Relaxed crystal structures

Dy2InTe (P63/mmc), relaxed in r2SCAN:
{"group": "P6_3/mmc", "cell": {"a": 4.16, "c": 15.866}, "sites": [["Dy", "4f", "1/3", "2/3", 0.6213], ["In", "2c", "1/3", "2/3", 0.25], ["Te", "2a", 0, 0, 0]]}

Dy2InSe (Cmcm), relaxed in r2SCAN:
{"group": "Cmcm", "cell": {"a": 4.316, "b": 22.805, "c": 4.178}, "sites": [["Dy", "4c", 0, 0.069, 0.25], ["Dy", "4c", 0, 0.3175, 0.25], ["In", "4c", 0, 0.4554, 0.25], ["Se", "4c", 0, 0.1929, 0.25]]}

Dy2InSe (P63/mmc), relaxed in r2SCAN:
{"group": "P6_3/mmc", "cell": {"a": 3.926, "c": 15.904}, "sites": [["Dy", "4f", "1/3", "2/3", 0.6082], ["In", "2c", "1/3", "2/3", 0.25], ["Se", "2a", 0, 0, 0]]}
